Relaxed structures from a DFT study of these cases:
- Mg in place of one Ni atom in the top plane of the Ni-terminated δ-Ni2Si(100) surface; axes b < a < c
- Mg in place of one Ni atom 0.7 Å below the Ni-terminated δ-Ni2Si(100) surface; axes b < a < c
- Mg in place of one Ni atom 3.8 Å below the Ni-terminated δ-Ni2Si(100) surface; axes b < a < c
- Mg in place of one Ni atom 4.4 Å below the Ni-terminated δ-Ni2Si(100) surface; axes b < a < c

They can include metastable forms, forms that only their symmetry keeps from distorting, and reference structures, such as a clean host or a free molecule. Many lattices were held, and may come from another functional. Learned potentials proposed many of the starting structures, and made any amorphous part.

A slab (1 Mg, 39 Ni and 20 Si atoms), relaxed in rev-vdW-DF2 with the first 24 atoms held:
60
Lattice="7.9554 0 0 -3.4654 6.5672 0 0 0 25.6" pbc="T T F"
Ni 0.833 1.489 5.5
Ni -0.9 4.773 5.5
Ni 3.056 2.662 6.145
Ni 1.323 5.945 6.145
Si 6.811 0.446 6.372
Si 5.078 3.729 6.372
Si 2.833 0.446 6.732
Si 1.101 3.729 6.732
Ni -0.922 2.662 6.958
Ni -2.655 5.945 6.958
Ni 4.811 1.489 7.603
Ni 3.078 4.773 7.603
Ni 1.412 1.794 8.006
Ni -0.321 5.078 8.006
Ni 7.145 0.622 8.652
Ni 5.412 3.905 8.652
Si 3.39 2.838 8.878
Si 1.657 6.122 8.878
Si -0.588 2.838 9.238
Si -2.321 6.122 9.238
Ni 3.167 0.622 9.464
Ni 1.434 3.905 9.464
Ni 5.39 1.794 10.109
Ni 3.657 5.078 10.109
Ni 0.815 1.48 10.535
Ni -0.917 4.762 10.535
Ni 3.052 2.66 11.133
Ni 1.319 5.943 11.133
Si 6.802 0.443 11.406
Si 5.071 3.724 11.406
Si 2.825 0.441 11.742
Si 1.089 3.723 11.744
Ni -0.919 2.664 12.028
Ni -2.657 5.944 12.024
Ni 4.79 1.478 12.594
Ni 3.049 4.757 12.587
Ni 1.424 1.792 13.025
Ni -0.317 5.09 13.025
Ni 7.155 0.636 13.667
Ni 5.43 3.906 13.667
Si 3.405 2.846 13.939
Si 1.672 6.13 13.939
Si -0.608 2.828 14.328
Si -2.328 6.118 14.317
Ni 3.164 0.62 14.48
Ni 1.412 3.894 14.485
Ni 3.623 5.059 15.014
Ni 5.368 1.784 15.091
Ni 0.905 1.556 15.559
Ni -0.804 4.796 15.559
Ni 3.083 2.611 16.193
Ni 1.295 5.999 16.193
Si 6.817 0.414 16.577
Si 5.054 3.754 16.578
Ni -2.662 5.943 16.693
Si 2.765 0.411 16.76
Ni -0.939 2.654 16.792
Si 1.125 3.743 16.826
Ni 3.091 4.781 17.395
Mg 4.841 1.506 17.983

A slab (1 Mg, 39 Ni and 20 Si atoms), relaxed in rev-vdW-DF2 with the first 24 atoms held:
60
Lattice="7.9554 0 0 -3.4654 6.5672 0 0 0 25.6" pbc="T T F"
Ni 0.833 1.489 5.5
Ni -0.9 4.773 5.5
Ni 3.056 2.662 6.145
Ni 1.323 5.945 6.145
Si 6.811 0.446 6.372
Si 5.078 3.729 6.372
Si 2.833 0.446 6.732
Si 1.101 3.729 6.732
Ni -0.922 2.662 6.958
Ni -2.655 5.945 6.958
Ni 4.811 1.489 7.603
Ni 3.078 4.773 7.603
Ni 1.412 1.794 8.006
Ni -0.321 5.078 8.006
Ni 7.145 0.622 8.652
Ni 5.412 3.905 8.652
Si 3.39 2.838 8.878
Si 1.657 6.122 8.878
Si -0.588 2.838 9.238
Si -2.321 6.122 9.238
Ni 3.167 0.622 9.464
Ni 1.434 3.905 9.464
Ni 5.39 1.794 10.109
Ni 3.657 5.078 10.109
Ni 0.826 1.499 10.532
Ni -0.896 4.761 10.532
Ni 3.061 2.664 11.141
Ni 1.327 5.949 11.141
Si 6.813 0.458 11.382
Si 5.089 3.724 11.384
Si 2.833 0.446 11.749
Si 1.103 3.731 11.75
Ni -0.902 2.672 12.049
Ni -2.646 5.95 11.964
Ni 4.795 1.482 12.587
Ni 3.075 4.771 12.581
Ni 1.422 1.801 13.046
Ni -0.311 5.084 13.046
Ni 7.158 0.646 13.638
Ni 5.441 3.902 13.641
Si 3.417 2.855 13.906
Si 1.686 6.137 13.905
Si -2.326 6.119 14.222
Si -0.584 2.837 14.383
Ni 3.143 0.609 14.51
Ni 1.433 3.906 14.472
Ni 5.361 1.777 15.024
Ni 3.709 5.107 15.041
Ni 0.855 1.345 15.644
Ni -1.002 4.87 15.643
Ni 2.991 2.671 16.119
Ni 1.297 5.886 16.12
Si 6.731 0.4 16.668
Ni -0.923 2.66 16.729
Si 4.997 3.686 16.658
Si 2.912 0.485 16.821
Si 1.085 3.72 16.816
Ni 4.831 1.5 17.404
Ni 3.131 4.798 17.423
Mg -2.594 5.97 18.021

A slab (1 Mg, 39 Ni and 20 Si atoms), relaxed in rev-vdW-DF2 with the first 24 atoms held:
60
Lattice="7.9554 0 0 -3.4654 6.5672 0 0 0 25.6" pbc="T T F"
Ni 0.833 1.489 5.5
Ni -0.9 4.773 5.5
Ni 3.056 2.662 6.145
Ni 1.323 5.945 6.145
Si 6.811 0.446 6.372
Si 5.078 3.729 6.372
Si 2.833 0.446 6.732
Si 1.101 3.729 6.732
Ni -0.922 2.662 6.958
Ni -2.655 5.945 6.958
Ni 4.811 1.489 7.603
Ni 3.078 4.773 7.603
Ni 1.412 1.794 8.006
Ni -0.321 5.078 8.006
Ni 7.145 0.622 8.652
Ni 5.412 3.905 8.652
Si 3.39 2.838 8.878
Si 1.657 6.122 8.878
Si -0.588 2.838 9.238
Si -2.321 6.122 9.238
Ni 3.167 0.622 9.464
Ni 1.434 3.905 9.464
Ni 5.39 1.794 10.109
Ni 3.657 5.078 10.109
Ni 0.833 1.489 10.521
Ni -0.879 4.784 10.542
Ni 1.351 5.96 11.143
Ni 3.046 2.657 11.171
Si 5.101 3.741 11.25
Si 6.846 0.464 11.352
Si 2.841 0.423 11.746
Si 1.085 3.748 11.745
Ni -0.93 2.702 12.073
Ni -2.626 5.917 12.074
Ni 4.81 1.513 12.604
Ni 3.097 4.759 12.604
Ni 1.356 1.766 12.999
Ni -0.304 5.087 13.077
Ni 7.169 0.636 13.575
Si 3.215 2.747 13.781
Mg 5.41 3.906 13.854
Si 1.721 6.157 13.929
Si -0.423 2.73 14.438
Si -2.318 6.321 14.44
Ni 3.237 0.612 14.506
Ni 1.466 3.97 14.506
Ni 5.512 1.679 15.093
Ni 3.629 5.246 15.093
Ni -0.797 4.828 15.616
Ni 1.165 1.666 15.69
Ni 3.311 2.798 16.033
Ni 1.355 5.964 16.216
Si 2.941 0.562 16.846
Ni -0.798 2.649 16.783
Si 1.256 3.754 16.846
Ni -2.596 6.058 16.783
Si 6.775 0.428 16.951
Si 5.21 3.801 16.952
Ni 4.88 1.583 17.483
Ni 3.192 4.779 17.484

A slab (1 Mg, 39 Ni and 20 Si atoms), relaxed in rev-vdW-DF2 with the first 24 atoms held:
60
Lattice="7.9554 0 0 -3.4654 6.5672 0 0 0 25.6" pbc="T T F"
Ni 0.833 1.489 5.5
Ni -0.9 4.773 5.5
Ni 3.056 2.662 6.145
Ni 1.323 5.945 6.145
Si 6.811 0.446 6.372
Si 5.078 3.729 6.372
Si 2.833 0.446 6.732
Si 1.101 3.729 6.732
Ni -0.922 2.662 6.958
Ni -2.655 5.945 6.958
Ni 4.811 1.489 7.603
Ni 3.078 4.773 7.603
Ni 1.412 1.794 8.006
Ni -0.321 5.078 8.006
Ni 7.145 0.622 8.652
Ni 5.412 3.905 8.652
Si 3.39 2.838 8.878
Si 1.657 6.122 8.878
Si -0.588 2.838 9.238
Si -2.321 6.122 9.238
Ni 3.167 0.622 9.464
Ni 1.434 3.905 9.464
Ni 5.39 1.794 10.109
Ni 3.657 5.078 10.109
Ni 0.763 1.452 10.561
Ni -0.937 4.753 10.568
Ni 3.091 2.681 11.116
Ni 1.256 5.912 11.147
Si 6.739 0.409 11.442
Si 5.079 3.73 11.475
Si 2.755 0.517 11.674
Si 1.114 3.627 11.673
Ni -0.935 2.632 12.119
Ni -2.688 5.952 12.119
Ni 4.728 1.412 12.651
Ni 2.966 4.749 12.652
Ni 1.395 1.786 13.079
Mg -0.473 4.999 13.154
Ni 7.139 0.62 13.703
Ni 5.329 3.863 13.751
Si 3.321 2.803 14.003
Si 1.738 6.166 14.128
Si -0.717 2.728 14.52
Si -2.486 6.081 14.52
Ni 3.086 0.557 14.563
Ni 1.333 3.877 14.562
Ni 5.261 1.747 15.154
Ni 3.543 5.003 15.154
Ni 0.88 1.516 15.655
Ni -0.969 4.738 15.729
Ni 2.993 2.631 16.231
Ni 1.185 5.875 16.283
Si 2.726 0.421 16.899
Ni -1.011 2.55 16.881
Si 1.018 3.658 16.899
Ni -2.798 5.939 16.881
Si 4.961 3.669 16.98
Si 6.588 0.329 17.066
Ni 4.677 1.449 17.562
Ni 2.967 4.687 17.562
